Relaxed structures from a DFT study of the reaction Hf(NMe2)4 → Hf(NMe2)3* + NMe2* (dissociative adsorption) on bare GaN(10-10)

They can include metastable forms and reference structures, such as a clean host or a free molecule. Learned potentials proposed many of the starting structures, and made any amorphous part.

A slab (C8Ga48H24HfN52), relaxed in r2SCAN+rVV10 with the first 48 atoms held:
133
Lattice="10.8451 0 0 -4.9375 9.0948 0 0 0 30" pbc="T T F"
N 8.517 0.959 6
N 0.464 2.475 6
N 3.256 3.991 6
N 6.048 5.507 6
N -2.005 7.022 6
N 0.787 8.538 6
Ga 1.319 0.9 6.248
Ga 4.111 2.416 6.248
Ga 6.903 3.932 6.249
Ga -1.15 5.448 6.248
Ga 1.642 6.963 6.248
Ga 4.434 8.479 6.248
Ga 6.825 0.746 6.797
Ga -1.228 2.262 6.797
Ga 1.564 3.777 6.797
Ga 4.356 5.293 6.797
Ga -3.697 6.809 6.797
Ga -0.904 8.325 6.797
N 3.105 0.939 6.881
N 5.897 2.455 6.882
N -2.155 3.97 6.882
N 0.637 5.486 6.881
N 3.429 7.002 6.881
N -4.624 8.518 6.881
N 7.118 0.207 8.729
N -0.935 1.723 8.729
N 1.857 3.238 8.729
N 4.649 4.754 8.729
N -3.404 6.27 8.729
N -0.612 7.786 8.729
Ga -0.011 0.02 8.779
Ga 2.781 1.536 8.779
Ga 5.574 3.052 8.779
Ga -2.48 4.567 8.779
Ga 0.313 6.083 8.779
Ga 3.105 7.599 8.779
N 1.699 0.199 9.649
Ga 8.215 1.515 9.622
N 4.491 1.715 9.649
Ga 0.163 3.03 9.622
N 7.283 3.232 9.65
Ga 2.955 4.546 9.622
N -0.77 4.747 9.649
Ga 5.747 6.062 9.622
N 2.023 6.262 9.649
Ga -2.306 7.577 9.622
N 4.815 7.778 9.649
Ga 0.486 9.093 9.622
Ga 1.396 0.77 11.527
N 8.534 0.957 11.465
Ga 4.161 2.282 11.471
N 0.458 2.481 11.502
Ga 6.988 3.818 11.468
N 3.258 3.998 11.483
Ga -1.074 5.302 11.514
N 6.035 5.509 11.482
Ga 1.719 6.812 11.508
N -2.016 7.019 11.483
Ga 4.523 8.337 11.509
N 0.786 8.528 11.467
Ga 6.847 0.738 12.331
N 5.899 2.446 12.299
Ga -0.915 8.344 12.337
N 3.124 0.975 12.441
Ga 9.588 2.268 12.397
Ga 1.56 3.819 12.384
N 8.659 3.979 12.408
Ga 4.322 5.348 12.399
N 0.614 5.514 12.409
Ga 7.104 6.846 12.371
N 3.41 7.042 12.389
N -4.638 8.565 12.422
Ga 5.579 3.082 14.038
N 7.135 0.193 14.186
N 1.869 3.214 14.247
N 4.646 4.742 14.239
N -3.392 6.263 14.217
Ga 2.804 1.536 14.344
N 9.837 1.697 14.319
Ga 8.367 4.562 14.282
Ga 0.366 6.044 14.347
Ga 3.142 7.531 14.325
N -0.59 7.782 14.253
Ga 5.878 9.075 14.371
Ga 5.387 0.138 14.834
Ga -2.392 7.723 14.845
Ga 0.078 3.152 14.863
N 1.716 0.217 15.146
Ga 8.064 1.596 15.131
N 7.147 3.315 15.145
N -0.786 4.734 15.115
Ga 5.736 6.12 15.128
N 2.038 6.247 15.145
N 4.62 1.804 15.248
Ga 2.915 4.599 15.156
N 4.821 7.747 15.153
H 8.261 4.756 16.72
H 2.821 1.738 16.82
Hf 5.692 3.121 16.811
H 1.36 8.636 16.91
N 7.46 1.339 17
N 3.374 3.817 16.964
N 6.217 5.387 16.99
H 1.475 2.845 17.111
H -2.787 6.467 17.082
H 3.087 8.382 17.119
C 2.54 2.654 17.33
C 7.662 5.458 17.289
C 2.259 9.047 17.396
H 4.682 6.764 17.54
H 8.798 2.873 17.596
H 3.163 5.849 17.584
H 9.403 1.229 17.865
C 8.505 1.862 17.896
C 2.959 4.849 17.945
C 5.609 6.364 17.932
H 6.277 7.226 18.035
H 1.873 4.804 18.09
H 4.689 1.175 18.287
H 2.595 2.483 18.409
H 7.845 5.285 18.355
H 2.084 8.969 18.473
N 5.699 2.954 18.85
H 8.152 1.905 18.932
H 3.449 4.684 18.911
H 5.443 5.93 18.92
C 5.049 1.703 19.186
H 5.729 1.012 19.706
H 4.172 1.853 19.832
H 6.767 4.489 19.8
C 6.215 3.582 20.038
H 6.893 2.914 20.594
H 5.405 3.856 20.732

A slab (C8Ga48H24HfN52), relaxed in r2SCAN+rVV10 with the first 48 atoms held:
133
Lattice="10.8451 0 0 -4.9375 9.0948 0 0 0 30" pbc="T T F"
N 8.517 0.959 6
N 0.464 2.475 6
N 3.256 3.991 6
N 6.048 5.507 6
N -2.005 7.022 6
N 0.787 8.538 6
Ga 1.319 0.9 6.248
Ga 4.111 2.416 6.248
Ga 6.903 3.932 6.249
Ga -1.15 5.448 6.248
Ga 1.642 6.964 6.248
Ga 4.434 8.479 6.248
Ga 6.825 0.746 6.797
Ga -1.228 2.262 6.797
Ga 1.564 3.777 6.797
Ga 4.356 5.293 6.797
Ga -3.697 6.809 6.797
Ga -0.904 8.325 6.797
N 3.105 0.939 6.881
N 5.898 2.455 6.882
N -2.156 3.97 6.882
N 0.637 5.486 6.881
N 3.429 7.002 6.882
N -4.624 8.518 6.882
N 7.118 0.207 8.729
N -0.935 1.723 8.729
N 1.857 3.238 8.729
N 4.649 4.754 8.729
N -3.404 6.27 8.729
N -0.612 7.786 8.729
Ga -0.011 0.02 8.779
Ga 2.781 1.536 8.779
Ga 5.574 3.052 8.779
Ga -2.48 4.567 8.779
Ga 0.313 6.083 8.779
Ga 3.105 7.599 8.779
N 1.699 0.199 9.649
Ga 8.215 1.515 9.622
N 4.491 1.715 9.649
Ga 0.162 3.03 9.622
N 7.283 3.232 9.65
Ga 2.955 4.546 9.622
N -0.77 4.747 9.649
Ga 5.746 6.062 9.622
N 2.023 6.262 9.649
Ga -2.306 7.578 9.622
N 4.815 7.778 9.649
Ga 0.486 9.093 9.622
Ga 1.37 0.758 11.476
N 8.529 0.974 11.469
Ga 4.196 2.295 11.467
N 0.44 2.468 11.498
Ga 6.981 3.783 11.531
N 3.242 3.99 11.475
Ga -1.089 5.298 11.516
N 6.071 5.514 11.491
Ga 1.716 6.828 11.499
N -1.989 7.031 11.498
Ga 4.512 8.352 11.5
N 0.79 8.535 11.452
Ga 6.808 0.778 12.325
N 3.12 0.93 12.307
Ga 1.503 3.833 12.339
Ga 4.351 5.318 12.323
Ga 9.578 2.284 12.45
N 5.842 2.474 12.437
N 8.665 3.994 12.428
N 0.606 5.537 12.402
Ga -3.678 6.846 12.393
N 3.43 7.014 12.373
Ga -0.86 8.321 12.409
N -4.628 8.55 12.413
Ga 2.781 1.541 14.038
N 7.122 0.19 14.093
N 1.873 3.23 14.186
N 4.668 4.715 14.238
Ga 10.813 0.019 14.294
N 9.862 1.698 14.338
Ga 0.297 6.046 14.347
N -3.346 6.272 14.296
Ga 3.116 7.594 14.253
N -0.538 7.834 14.314
Ga 5.578 3.005 14.357
Ga 8.393 4.49 14.373
Ga 2.863 4.716 14.796
Ga 5.693 6.198 14.847
N 1.714 0.283 15.082
Ga 8.055 1.524 15.14
Ga 0.136 3.08 15.128
N 2.026 6.285 15.105
Ga -2.283 7.67 15.09
N 4.821 7.771 15.11
Ga 5.556 0.098 15.175
N 7.244 3.209 15.163
N -0.759 4.72 15.169
N 4.312 1.671 15.332
N 6.963 0.546 16.738
Hf 2.768 1.143 16.722
H 2.893 7.696 16.818
H -0.284 0.633 16.925
N 0.881 2.417 16.913
N -2.072 7.976 17.075
H -4.176 7.745 17.208
H 0.033 7.843 17.249
H 6.137 2.41 17.252
H 1.724 4.316 17.392
C -0.097 1.512 17.546
C 2.638 8.523 17.472
H -3.241 6.292 17.623
H -0.821 6.338 17.563
C 6.518 1.515 17.737
H -1.056 2.027 17.702
C -3.268 7.388 17.703
C -0.868 7.424 17.706
H 4.003 3.258 17.841
C 0.968 3.619 17.767
H 0.014 4.158 17.755
H 3.547 8.862 17.985
H 1.951 8.152 18.245
H 5.747 1.073 18.378
H 7.36 1.812 18.379
H 0.256 1.182 18.534
N 3.226 1.486 18.707
C 3.842 2.797 18.829
H 1.216 3.344 18.796
H -3.334 7.638 18.768
H -0.838 7.658 18.776
H 4.831 2.746 19.305
H 3.226 3.494 19.414
H -2.403 9.03 19.935
C 3.029 0.904 20.01
H 3.985 0.752 20.536
H 2.41 1.547 20.656
